Relaxed structures from a DFT study of an adlayer of SiH on Ir(211)

They can include metastable forms and reference structures, such as a clean host or a free molecule. Learned potentials proposed many of the starting structures, and made any amorphous part.

A slab (HIr72Si), relaxed in rev-vdW-DF2 with the first 36 atoms held:
74
Lattice="10.5678 0 0 -2.1136 10.3543 0 0 0 25" pbc="T T F"
Ir 9.511 0.863 6
Ir 7.397 2.589 6
Ir 5.284 4.314 6
Ir 3.17 6.04 6
Ir 1.057 7.766 6
Ir -1.057 9.492 6
Ir 3.523 0 6.788
Ir 1.409 1.726 6.788
Ir -0.705 3.451 6.788
Ir 7.75 5.177 6.788
Ir 5.636 6.903 6.788
Ir 3.523 8.629 6.788
Ir 5.988 0.863 7.575
Ir 3.875 2.589 7.575
Ir 1.761 4.314 7.575
Ir -0.352 6.04 7.575
Ir 8.102 7.766 7.575
Ir 5.988 9.492 7.575
Ir 0 0 8.363
Ir 8.454 1.726 8.363
Ir 6.341 3.451 8.363
Ir 4.227 5.177 8.363
Ir 2.114 6.903 8.363
Ir 0 8.629 8.363
Ir 2.466 0.863 9.151
Ir 0.352 2.589 9.151
Ir 8.806 4.314 9.151
Ir 6.693 6.04 9.151
Ir 4.579 7.766 9.151
Ir 2.466 9.492 9.151
Ir 7.045 0 9.938
Ir 4.932 1.726 9.938
Ir 2.818 3.451 9.938
Ir 0.705 5.177 9.938
Ir -1.409 6.903 9.938
Ir 7.045 8.629 9.938
Ir 9.499 0.842 10.717
Ir 7.389 2.566 10.705
Ir 5.269 4.296 10.719
Ir 3.15 6.027 10.705
Ir 1.039 7.749 10.717
Ir -1.074 9.47 10.717
Ir 1.387 1.698 11.462
Ir 9.847 3.426 11.451
Ir 7.722 5.144 11.465
Ir 5.61 6.869 11.465
Ir 3.501 8.608 11.451
Ir 1.386 10.327 11.462
Ir 3.872 2.585 12.246
Ir 5.99 0.876 12.257
Ir 1.774 4.319 12.257
Ir -0.345 6.044 12.253
Ir 8.104 7.768 12.258
Ir 5.991 9.499 12.253
Ir 10.566 0.002 13.144
Ir 8.45 1.725 13.136
Ir 2.114 6.899 13.136
Ir 0.002 8.627 13.144
Ir 6.379 3.455 13.176
Ir 4.223 5.216 13.176
Ir 2.452 0.846 13.787
Ir 0.318 2.566 13.778
Ir 8.828 4.304 13.784
Ir 6.713 6.064 13.808
Ir 4.566 7.785 13.784
Ir 2.451 9.453 13.778
Ir 4.873 1.633 14.517
Ir 2.74 3.376 14.517
Ir 0.655 5.105 14.501
Ir 9.126 6.837 14.503
Ir 6.987 8.583 14.503
Ir 4.871 10.291 14.501
Si 5.016 3.986 15.134
H 5.489 4.565 16.43

A slab (HIr72Si), relaxed in rev-vdW-DF2 with the first 36 atoms held:
74
Lattice="10.5678 0 0 -2.1136 10.3543 0 0 0 25" pbc="T T F"
Ir 9.511 0.863 6
Ir 7.397 2.589 6
Ir 5.284 4.314 6
Ir 3.17 6.04 6
Ir 1.057 7.766 6
Ir -1.057 9.492 6
Ir 3.523 0 6.788
Ir 1.409 1.726 6.788
Ir -0.705 3.451 6.788
Ir 7.75 5.177 6.788
Ir 5.636 6.903 6.788
Ir 3.523 8.629 6.788
Ir 5.988 0.863 7.575
Ir 3.875 2.589 7.575
Ir 1.761 4.314 7.575
Ir -0.352 6.04 7.575
Ir 8.102 7.766 7.575
Ir 5.988 9.492 7.575
Ir 0 0 8.363
Ir 8.454 1.726 8.363
Ir 6.341 3.451 8.363
Ir 4.227 5.177 8.363
Ir 2.114 6.903 8.363
Ir 0 8.629 8.363
Ir 2.466 0.863 9.151
Ir 0.352 2.589 9.151
Ir 8.806 4.314 9.151
Ir 6.693 6.04 9.151
Ir 4.579 7.766 9.151
Ir 2.466 9.492 9.151
Ir 7.045 0 9.938
Ir 4.932 1.726 9.938
Ir 2.818 3.451 9.938
Ir 0.705 5.177 9.938
Ir -1.409 6.903 9.938
Ir 7.045 8.629 9.938
Ir 9.504 0.855 10.71
Ir 7.384 2.571 10.716
Ir 5.275 4.299 10.719
Ir 3.158 6.028 10.719
Ir 1.042 7.749 10.716
Ir -1.063 9.483 10.711
Ir 1.386 1.697 11.454
Ir 9.841 3.428 11.458
Ir 7.72 5.153 11.46
Ir 5.617 6.879 11.477
Ir 3.505 8.595 11.46
Ir 1.39 10.328 11.458
Ir 5.994 0.867 12.249
Ir -0.35 6.047 12.249
Ir 8.099 7.78 12.248
Ir 6.003 9.492 12.248
Ir 3.875 2.591 12.257
Ir 1.764 4.315 12.257
Ir 6.359 3.426 13.132
Ir 4.192 5.135 13.127
Ir 2.085 6.916 13.132
Ir 8.458 1.72 13.153
Ir -0.006 8.63 13.153
Ir 8.444 10.342 13.168
Ir 2.45 0.846 13.779
Ir 0.338 2.57 13.779
Ir 8.804 4.299 13.782
Ir 2.452 9.485 13.782
Ir 6.75 6.006 13.873
Ir 4.535 7.815 13.873
Ir 4.87 1.658 14.5
Ir 2.743 3.359 14.513
Ir 0.651 5.104 14.5
Ir 9.139 6.838 14.502
Ir 7.016 8.594 14.511
Ir 4.872 10.322 14.502
Si 4.836 5.92 15.24
H 4.561 5.585 16.669

A slab (H4Ir72Si4), relaxed in rev-vdW-DF2 with the first 36 atoms held:
80
Lattice="10.5678 0 0 -2.1136 10.3543 0 0 0 25" pbc="T T F"
Ir 9.511 0.863 6
Ir 7.397 2.589 6
Ir 5.284 4.314 6
Ir 3.17 6.04 6
Ir 1.057 7.766 6
Ir -1.057 9.492 6
Ir 3.523 0 6.788
Ir 1.409 1.726 6.788
Ir -0.705 3.451 6.788
Ir 7.75 5.177 6.788
Ir 5.636 6.903 6.788
Ir 3.523 8.629 6.788
Ir 5.988 0.863 7.575
Ir 3.875 2.589 7.575
Ir 1.761 4.314 7.575
Ir -0.352 6.04 7.575
Ir 8.102 7.766 7.575
Ir 5.988 9.492 7.575
Ir 0 0 8.363
Ir 8.454 1.726 8.363
Ir 6.341 3.451 8.363
Ir 4.227 5.177 8.363
Ir 2.114 6.903 8.363
Ir 0 8.629 8.363
Ir 2.466 0.863 9.151
Ir 0.352 2.589 9.151
Ir 8.806 4.314 9.151
Ir 6.693 6.04 9.151
Ir 4.579 7.766 9.151
Ir 2.466 9.492 9.151
Ir 7.045 0 9.938
Ir 4.932 1.726 9.938
Ir 2.818 3.451 9.938
Ir 0.705 5.177 9.938
Ir -1.409 6.903 9.938
Ir 7.045 8.629 9.938
Ir 9.496 0.841 10.701
Ir 7.378 2.57 10.701
Ir 5.267 4.294 10.682
Ir 3.155 6.018 10.701
Ir 1.038 7.747 10.701
Ir -1.074 9.471 10.682
Ir 1.386 1.702 11.466
Ir 9.834 3.415 11.489
Ir 7.731 5.15 11.466
Ir 5.613 6.879 11.466
Ir 3.493 8.592 11.489
Ir 1.39 10.327 11.466
Ir 5.993 0.862 12.251
Ir 3.882 2.598 12.257
Ir 1.759 4.319 12.251
Ir -0.348 6.039 12.251
Ir 8.109 7.775 12.257
Ir 5.986 9.496 12.251
Ir 0.035 0.005 13.121
Ir 6.338 3.487 13.121
Ir 4.262 5.182 13.121
Ir -0.002 8.664 13.121
Ir 8.488 1.767 13.191
Ir 2.147 6.944 13.19
Ir 2.453 0.848 13.79
Ir 0.391 2.595 13.832
Ir 8.804 4.354 13.832
Ir 6.68 6.025 13.79
Ir 4.618 7.772 13.832
Ir 2.463 9.531 13.832
Ir 4.855 1.687 14.526
Ir 2.795 3.369 14.526
Ir 9.082 6.864 14.526
Ir 7.022 8.546 14.526
Ir 0.675 5.141 14.571
Ir 4.902 10.318 14.571
Si 9.367 0.484 15.14
Si 7.055 2.373 15.14
Si 3.027 5.662 15.14
Si 0.714 7.55 15.14
H 9.809 1.137 16.412
H 7.606 2.935 16.412
H 3.468 6.315 16.412
H 1.266 8.113 16.412

A slab (H4Ir72Si4), relaxed in rev-vdW-DF2 with the first 36 atoms held:
80
Lattice="10.5678 0 0 -2.1136 10.3543 0 0 0 25" pbc="T T F"
Ir 9.511 0.863 6
Ir 7.397 2.589 6
Ir 5.284 4.314 6
Ir 3.17 6.04 6
Ir 1.057 7.766 6
Ir -1.057 9.492 6
Ir 3.523 0 6.788
Ir 1.409 1.726 6.788
Ir -0.705 3.451 6.788
Ir 7.75 5.177 6.788
Ir 5.636 6.903 6.788
Ir 3.523 8.629 6.788
Ir 5.988 0.863 7.575
Ir 3.875 2.589 7.575
Ir 1.761 4.314 7.575
Ir -0.352 6.04 7.575
Ir 8.102 7.766 7.575
Ir 5.988 9.492 7.575
Ir 0 0 8.363
Ir 8.454 1.726 8.363
Ir 6.341 3.451 8.363
Ir 4.227 5.177 8.363
Ir 2.114 6.903 8.363
Ir 0 8.629 8.363
Ir 2.466 0.863 9.151
Ir 0.352 2.589 9.151
Ir 8.806 4.314 9.151
Ir 6.693 6.04 9.151
Ir 4.579 7.766 9.151
Ir 2.466 9.492 9.151
Ir 7.045 0 9.938
Ir 4.932 1.726 9.938
Ir 2.818 3.451 9.938
Ir 0.705 5.177 9.938
Ir -1.409 6.903 9.938
Ir 7.045 8.629 9.938
Ir 9.5 0.84 10.697
Ir 7.379 2.566 10.694
Ir 5.263 4.299 10.697
Ir 3.149 6.021 10.685
Ir 1.042 7.747 10.71
Ir -1.071 9.467 10.685
Ir 1.389 1.701 11.467
Ir 9.834 3.416 11.479
Ir 7.72 5.142 11.479
Ir 5.616 6.878 11.467
Ir 3.499 8.605 11.477
Ir 1.391 10.327 11.477
Ir -0.353 6.04 12.24
Ir 5.99 0.865 12.26
Ir 3.877 2.588 12.25
Ir 1.767 4.329 12.258
Ir 8.115 7.774 12.258
Ir 5.987 9.494 12.25
Ir 0.04 0 13.116
Ir 4.219 5.216 13.116
Ir 2.153 6.915 13.14
Ir 0.004 8.67 13.14
Ir 8.485 1.76 13.172
Ir 6.368 3.488 13.171
Ir 2.464 0.876 13.802
Ir 0.362 2.584 13.823
Ir 8.847 4.364 13.837
Ir 6.686 6.048 13.823
Ir 4.593 7.767 13.802
Ir 2.465 9.49 13.826
Ir 2.747 3.401 14.52
Ir 0.681 5.126 14.525
Ir 9.114 6.87 14.525
Ir 7.01 8.549 14.52
Ir 4.878 1.694 14.581
Ir 4.912 10.295 14.581
Si 9.39 0.474 15.139
Si 4.927 4.118 15.139
Si 0.829 7.487 15.12
Si 7.141 2.275 15.155
H 9.814 1.134 16.414
H 7.667 2.925 16.395
H 5.489 4.666 16.413
H 1.297 8.059 16.423

A slab (H4Ir72Si4), relaxed in rev-vdW-DF2 with the first 36 atoms held:
80
Lattice="10.5678 0 0 -2.1136 10.3543 0 0 0 25" pbc="T T F"
Ir 9.511 0.863 6
Ir 7.397 2.589 6
Ir 5.284 4.314 6
Ir 3.17 6.04 6
Ir 1.057 7.766 6
Ir -1.057 9.492 6
Ir 3.523 0 6.788
Ir 1.409 1.726 6.788
Ir -0.705 3.451 6.788
Ir 7.75 5.177 6.788
Ir 5.636 6.903 6.788
Ir 3.523 8.629 6.788
Ir 5.988 0.863 7.575
Ir 3.875 2.589 7.575
Ir 1.761 4.314 7.575
Ir -0.352 6.04 7.575
Ir 8.102 7.766 7.575
Ir 5.988 9.492 7.575
Ir 0 0 8.363
Ir 8.454 1.726 8.363
Ir 6.341 3.451 8.363
Ir 4.227 5.177 8.363
Ir 2.114 6.903 8.363
Ir 0 8.629 8.363
Ir 2.466 0.863 9.151
Ir 0.352 2.589 9.151
Ir 8.806 4.314 9.151
Ir 6.693 6.04 9.151
Ir 4.579 7.766 9.151
Ir 2.466 9.492 9.151
Ir 7.045 0 9.938
Ir 4.932 1.726 9.938
Ir 2.818 3.451 9.938
Ir 0.705 5.177 9.938
Ir -1.409 6.903 9.938
Ir 7.045 8.629 9.938
Ir 9.495 0.846 10.711
Ir 7.383 2.571 10.696
Ir 5.271 4.295 10.711
Ir 3.151 6.018 10.692
Ir 1.046 7.753 10.707
Ir -1.074 9.468 10.692
Ir 1.389 1.694 11.474
Ir 9.846 3.425 11.469
Ir 7.727 5.154 11.469
Ir 5.609 6.877 11.474
Ir 3.499 8.618 11.492
Ir 1.403 10.329 11.492
Ir 3.874 2.575 12.239
Ir -0.355 6.037 12.241
Ir 5.976 9.489 12.239
Ir 5.999 0.876 12.277
Ir 1.773 4.319 12.265
Ir 8.104 7.778 12.265
Ir 0.025 0.008 13.14
Ir 8.443 1.759 13.145
Ir 6.376 3.447 13.145
Ir 4.23 5.203 13.14
Ir 2.155 6.888 13.113
Ir -0.023 8.666 13.114
Ir 2.454 0.899 13.802
Ir 0.34 2.587 13.819
Ir 8.831 4.344 13.807
Ir 6.693 6.028 13.819
Ir 4.617 7.761 13.802
Ir 2.387 9.394 13.969
Ir 2.752 3.421 14.524
Ir 0.671 5.138 14.52
Ir 9.127 6.862 14.52
Ir 7.029 8.558 14.524
Ir 4.864 1.715 14.581
Ir 4.935 10.286 14.581
Si 9.301 0.572 15.138
Si 5.041 4.05 15.138
Si 0.869 7.535 15.124
Si 3.132 10.307 16.045
H 9.804 1.145 16.426
H 5.502 4.657 16.426
H 1.146 7.875 16.559
H 2.804 9.905 17.45

A slab (H4Ir72Si4), relaxed in rev-vdW-DF2 with the first 36 atoms held:
80
Lattice="10.5678 0 0 -2.1136 10.3543 0 0 0 25" pbc="T T F"
Ir 9.511 0.863 6
Ir 7.397 2.589 6
Ir 5.284 4.314 6
Ir 3.17 6.04 6
Ir 1.057 7.766 6
Ir -1.057 9.492 6
Ir 3.523 0 6.788
Ir 1.409 1.726 6.788
Ir -0.705 3.451 6.788
Ir 7.75 5.177 6.788
Ir 5.636 6.903 6.788
Ir 3.523 8.629 6.788
Ir 5.988 0.863 7.575
Ir 3.875 2.589 7.575
Ir 1.761 4.314 7.575
Ir -0.352 6.04 7.575
Ir 8.102 7.766 7.575
Ir 5.988 9.492 7.575
Ir 0 0 8.363
Ir 8.454 1.726 8.363
Ir 6.341 3.451 8.363
Ir 4.227 5.177 8.363
Ir 2.114 6.903 8.363
Ir 0 8.629 8.363
Ir 2.466 0.863 9.151
Ir 0.352 2.589 9.151
Ir 8.806 4.314 9.151
Ir 6.693 6.04 9.151
Ir 4.579 7.766 9.151
Ir 2.466 9.492 9.151
Ir 7.045 0 9.938
Ir 4.932 1.726 9.938
Ir 2.818 3.451 9.938
Ir 0.705 5.177 9.938
Ir -1.409 6.903 9.938
Ir 7.045 8.629 9.938
Ir 9.503 0.837 10.696
Ir 7.386 2.564 10.698
Ir 5.269 4.292 10.689
Ir 3.152 6.021 10.689
Ir 1.035 7.75 10.698
Ir -1.08 9.478 10.696
Ir 1.398 1.712 11.465
Ir 9.844 3.425 11.474
Ir 7.724 5.142 11.48
Ir 5.608 6.868 11.469
Ir 3.493 8.597 11.48
Ir 1.387 10.33 11.474
Ir 5.988 0.864 12.247
Ir -0.351 6.04 12.247
Ir 3.879 2.59 12.26
Ir 1.761 4.319 12.26
Ir 8.111 7.777 12.25
Ir 5.997 9.503 12.25
Ir 0.013 0.015 13.119
Ir 8.501 1.727 13.123
Ir -0.008 8.674 13.123
Ir 6.378 3.491 13.175
Ir 4.252 5.207 13.156
Ir 2.145 6.948 13.175
Ir 2.443 0.857 13.794
Ir 0.351 2.565 13.794
Ir 8.83 4.32 13.828
Ir 6.703 6.091 13.826
Ir 4.627 7.786 13.826
Ir 2.467 9.516 13.828
Ir 9.088 6.852 14.515
Ir 7.023 8.602 14.503
Ir 4.896 10.274 14.515
Ir 4.911 1.668 14.581
Ir 2.771 3.393 14.588
Ir 0.652 5.146 14.581
Si 7.279 2.198 15.139
Si 0.697 7.572 15.139
Si 5.045 3.988 15.154
Si 2.899 5.741 15.154
H 7.703 2.862 16.412
H 5.557 4.642 16.397
H 3.437 6.374 16.397
H 1.263 8.121 16.411

A slab (H6Ir72Si6), relaxed in rev-vdW-DF2 with the first 36 atoms held:
84
Lattice="10.5678 0 0 -2.1136 10.3543 0 0 0 25" pbc="T T F"
Ir 9.511 0.863 6
Ir 7.397 2.589 6
Ir 5.284 4.314 6
Ir 3.17 6.04 6
Ir 1.057 7.766 6
Ir -1.057 9.492 6
Ir 3.523 0 6.788
Ir 1.409 1.726 6.788
Ir -0.705 3.451 6.788
Ir 7.75 5.177 6.788
Ir 5.636 6.903 6.788
Ir 3.523 8.629 6.788
Ir 5.988 0.863 7.575
Ir 3.875 2.589 7.575
Ir 1.761 4.314 7.575
Ir -0.352 6.04 7.575
Ir 8.102 7.766 7.575
Ir 5.988 9.492 7.575
Ir 0 0 8.363
Ir 8.454 1.726 8.363
Ir 6.341 3.451 8.363
Ir 4.227 5.177 8.363
Ir 2.114 6.903 8.363
Ir 0 8.629 8.363
Ir 2.466 0.863 9.151
Ir 0.352 2.589 9.151
Ir 8.806 4.314 9.151
Ir 6.693 6.04 9.151
Ir 4.579 7.766 9.151
Ir 2.466 9.492 9.151
Ir 7.045 0 9.938
Ir 4.932 1.726 9.938
Ir 2.818 3.451 9.938
Ir 0.705 5.177 9.938
Ir -1.409 6.903 9.938
Ir 7.045 8.629 9.938
Ir 9.493 0.84 10.684
Ir 7.379 2.566 10.684
Ir 5.266 4.292 10.684
Ir 3.152 6.018 10.684
Ir 1.038 7.743 10.684
Ir -1.075 9.469 10.684
Ir 1.384 1.696 11.484
Ir 9.839 3.421 11.483
Ir 7.725 5.147 11.484
Ir 5.612 6.873 11.484
Ir 3.498 8.599 11.484
Ir 1.384 10.324 11.484
Ir 5.989 0.863 12.249
Ir 3.875 2.589 12.249
Ir 1.762 4.315 12.249
Ir -0.352 6.041 12.249
Ir 8.102 7.766 12.249
Ir 5.989 9.492 12.249
Ir 0.032 0.041 13.143
Ir 8.487 1.766 13.144
Ir 6.374 3.492 13.144
Ir 4.26 5.218 13.143
Ir 2.146 6.943 13.143
Ir 0.033 8.669 13.143
Ir 2.48 0.881 13.833
Ir 0.367 2.607 13.833
Ir 8.821 4.332 13.833
Ir 6.707 6.058 13.833
Ir 4.594 7.783 13.833
Ir 2.48 9.509 13.833
Ir 4.893 1.679 14.588
Ir 2.78 3.405 14.588
Ir 0.666 5.131 14.588
Ir 9.12 6.856 14.588
Ir 7.007 8.582 14.588
Ir 4.893 10.308 14.588
Si 9.271 0.569 15.137
Si 7.157 2.294 15.137
Si 5.044 4.021 15.137
Si 2.93 5.746 15.137
Si 0.817 7.472 15.137
Si -1.296 9.199 15.136
H 9.787 1.201 16.392
H 7.673 2.927 16.391
H 5.559 4.652 16.392
H 3.446 6.378 16.392
H 1.332 8.103 16.392
H -0.781 9.829 16.392

A slab (H6Ir72Si6), relaxed in rev-vdW-DF2 with the first 36 atoms held:
84
Lattice="10.5678 0 0 -2.1136 10.3543 0 0 0 25" pbc="T T F"
Ir 9.511 0.863 6
Ir 7.397 2.589 6
Ir 5.284 4.314 6
Ir 3.17 6.04 6
Ir 1.057 7.766 6
Ir -1.057 9.492 6
Ir 3.523 0 6.788
Ir 1.409 1.726 6.788
Ir -0.705 3.451 6.788
Ir 7.75 5.177 6.788
Ir 5.636 6.903 6.788
Ir 3.523 8.629 6.788
Ir 5.988 0.863 7.575
Ir 3.875 2.589 7.575
Ir 1.761 4.314 7.575
Ir -0.352 6.04 7.575
Ir 8.102 7.766 7.575
Ir 5.988 9.492 7.575
Ir 0 0 8.363
Ir 8.454 1.726 8.363
Ir 6.341 3.451 8.363
Ir 4.227 5.177 8.363
Ir 2.114 6.903 8.363
Ir 0 8.629 8.363
Ir 2.466 0.863 9.151
Ir 0.352 2.589 9.151
Ir 8.806 4.314 9.151
Ir 6.693 6.04 9.151
Ir 4.579 7.766 9.151
Ir 2.466 9.492 9.151
Ir 7.045 0 9.938
Ir 4.932 1.726 9.938
Ir 2.818 3.451 9.938
Ir 0.705 5.177 9.938
Ir -1.409 6.903 9.938
Ir 7.045 8.629 9.938
Ir 9.49 0.849 10.696
Ir 7.386 2.574 10.677
Ir 5.274 4.291 10.696
Ir 3.155 6.017 10.687
Ir 1.044 7.75 10.691
Ir -1.076 9.472 10.687
Ir 1.377 1.699 11.493
Ir 9.856 3.44 11.484
Ir 7.74 5.168 11.484
Ir 5.617 6.866 11.493
Ir 3.503 8.605 11.475
Ir 1.39 10.331 11.475
Ir 6.001 0.877 12.243
Ir 3.874 2.595 12.251
Ir 1.758 4.316 12.264
Ir -0.355 6.037 12.268
Ir 8.104 7.763 12.264
Ir 5.995 9.491 12.251
Ir 8.453 1.762 13.105
Ir 6.377 3.457 13.105
Ir 2.147 6.926 13.127
Ir 0.016 8.666 13.127
Ir 0.026 0.044 13.163
Ir 4.265 5.211 13.163
Ir 2.5 0.886 13.839
Ir 0.374 2.598 13.821
Ir 8.764 4.262 13.85
Ir 6.698 6.063 13.821
Ir 4.595 7.803 13.839
Ir 2.466 9.492 13.837
Ir 4.91 1.642 14.519
Ir 4.855 10.317 14.519
Ir 2.83 3.394 14.593
Ir 6.987 8.629 14.593
Ir 0.717 5.143 14.672
Ir 9.122 6.908 14.672
Si 9.141 0.694 15.136
Si 5.192 3.918 15.136
Si 0.872 7.54 15.105
Si 2.986 5.726 15.164
Si -1.327 9.248 15.164
Si 9.346 4.975 16.002
H 9.694 1.273 16.403
H 5.645 4.578 16.403
H 3.53 6.39 16.389
H 1.349 8.129 16.393
H -0.79 9.918 16.389
H 8.989 4.537 17.39

A slab (H6Ir72Si6), relaxed in rev-vdW-DF2 with the first 36 atoms held:
84
Lattice="10.5678 0 0 -2.1136 10.3543 0 0 0 25" pbc="T T F"
Ir 9.511 0.863 6
Ir 7.397 2.589 6
Ir 5.284 4.314 6
Ir 3.17 6.04 6
Ir 1.057 7.766 6
Ir -1.057 9.492 6
Ir 3.523 0 6.788
Ir 1.409 1.726 6.788
Ir -0.705 3.451 6.788
Ir 7.75 5.177 6.788
Ir 5.636 6.903 6.788
Ir 3.523 8.629 6.788
Ir 5.988 0.863 7.575
Ir 3.875 2.589 7.575
Ir 1.761 4.314 7.575
Ir -0.352 6.04 7.575
Ir 8.102 7.766 7.575
Ir 5.988 9.492 7.575
Ir 0 0 8.363
Ir 8.454 1.726 8.363
Ir 6.341 3.451 8.363
Ir 4.227 5.177 8.363
Ir 2.114 6.903 8.363
Ir 0 8.629 8.363
Ir 2.466 0.863 9.151
Ir 0.352 2.589 9.151
Ir 8.806 4.314 9.151
Ir 6.693 6.04 9.151
Ir 4.579 7.766 9.151
Ir 2.466 9.492 9.151
Ir 7.045 0 9.938
Ir 4.932 1.726 9.938
Ir 2.818 3.451 9.938
Ir 0.705 5.177 9.938
Ir -1.409 6.903 9.938
Ir 7.045 8.629 9.938
Ir 9.502 0.851 10.686
Ir 7.386 2.567 10.702
Ir 5.265 4.299 10.702
Ir 3.161 6.028 10.686
Ir 1.046 7.744 10.702
Ir -1.076 9.476 10.702
Ir 1.4 1.717 11.482
Ir 9.857 3.441 11.482
Ir 7.723 5.145 11.496
Ir 5.627 6.894 11.482
Ir 3.516 8.618 11.482
Ir 1.383 10.322 11.496
Ir 5.986 0.862 12.256
Ir 3.874 2.586 12.256
Ir 1.769 4.323 12.274
Ir -0.354 6.039 12.256
Ir 8.101 7.763 12.256
Ir 5.996 9.5 12.274
Ir 10.559 0.032 13.108
Ir 8.487 1.724 13.108
Ir 4.219 5.209 13.108
Ir 2.146 6.901 13.108
Ir 6.372 3.489 13.175
Ir 0.031 8.666 13.175
Ir 2.49 0.878 13.825
Ir 8.817 4.341 13.825
Ir 6.717 6.056 13.825
Ir 2.476 9.518 13.825
Ir 0.307 2.533 13.869
Ir 4.534 7.71 13.869
Ir 4.92 1.711 14.584
Ir 2.806 3.4 14.588
Ir 0.656 5.155 14.588
Ir 9.147 6.888 14.584
Ir 7.033 8.577 14.588
Ir 4.884 10.332 14.588
Si 7.278 2.254 15.146
Si 4.98 4.131 15.146
Si 0.938 7.431 15.146
Si -1.361 9.308 15.146
Si 0.97 3.345 16.012
Si 5.197 8.522 16.012
H 7.732 2.929 16.403
H 5.552 4.71 16.403
H 1.391 8.107 16.403
H -0.789 9.887 16.403
H 0.605 2.898 17.396
H 4.832 8.075 17.396

A slab (H6Ir72Si6), relaxed in rev-vdW-DF2 with the first 36 atoms held:
84
Lattice="10.5678 0 0 -2.1136 10.3543 0 0 0 25" pbc="T T F"
Ir 9.511 0.863 6
Ir 7.397 2.589 6
Ir 5.284 4.314 6
Ir 3.17 6.04 6
Ir 1.057 7.766 6
Ir -1.057 9.492 6
Ir 3.523 0 6.788
Ir 1.409 1.726 6.788
Ir -0.705 3.451 6.788
Ir 7.75 5.177 6.788
Ir 5.636 6.903 6.788
Ir 3.523 8.629 6.788
Ir 5.988 0.863 7.575
Ir 3.875 2.589 7.575
Ir 1.761 4.314 7.575
Ir -0.352 6.04 7.575
Ir 8.102 7.766 7.575
Ir 5.988 9.492 7.575
Ir 0 0 8.363
Ir 8.454 1.726 8.363
Ir 6.341 3.451 8.363
Ir 4.227 5.177 8.363
Ir 2.114 6.903 8.363
Ir 0 8.629 8.363
Ir 2.466 0.863 9.151
Ir 0.352 2.589 9.151
Ir 8.806 4.314 9.151
Ir 6.693 6.04 9.151
Ir 4.579 7.766 9.151
Ir 2.466 9.492 9.151
Ir 7.045 0 9.938
Ir 4.932 1.726 9.938
Ir 2.818 3.451 9.938
Ir 0.705 5.177 9.938
Ir -1.409 6.903 9.938
Ir 7.045 8.629 9.938
Ir 9.494 0.843 10.685
Ir 7.383 2.575 10.693
Ir 5.267 4.299 10.693
Ir 3.153 6.02 10.68
Ir 1.054 7.751 10.688
Ir -1.07 9.468 10.688
Ir 1.389 1.686 11.487
Ir 9.842 3.428 11.476
Ir 7.73 5.156 11.484
Ir 5.614 6.887 11.481
Ir 3.512 8.624 11.491
Ir 1.402 10.331 11.504
Ir 3.88 2.582 12.246
Ir -0.348 6.045 12.238
Ir 5.983 0.866 12.27
Ir 1.777 4.323 12.255
Ir 8.103 7.772 12.261
Ir 5.979 9.495 12.263
Ir 8.478 1.759 13.138
Ir 6.361 3.502 13.146
Ir 4.236 5.217 13.114
Ir 2.165 6.892 13.084
Ir 0.011 8.661 13.12
Ir 0.024 0.04 13.152
Ir 2.468 0.914 13.833
Ir 0.359 2.613 13.833
Ir 8.84 4.34 13.845
Ir 6.701 6.064 13.835
Ir 4.598 7.755 13.796
Ir 2.406 9.391 13.97
Ir 2.742 3.436 14.525
Ir 0.682 5.13 14.511
Ir -1.398 6.857 14.575
Ir 7.03 8.576 14.604
Ir 4.88 1.76 14.663
Ir 4.926 10.323 14.666
Si 7.184 2.382 15.111
Si 1.02 7.435 15.146
Si -1.263 9.176 15.142
Si 9.293 0.568 15.16
Si 4.918 4.164 15.158
Si 3.037 10.249 16.058
H 9.844 1.222 16.387
H 7.678 2.954 16.4
H 5.487 4.755 16.411
H -0.73 9.826 16.382
H 1.267 7.799 16.58
H 2.707 9.862 17.467
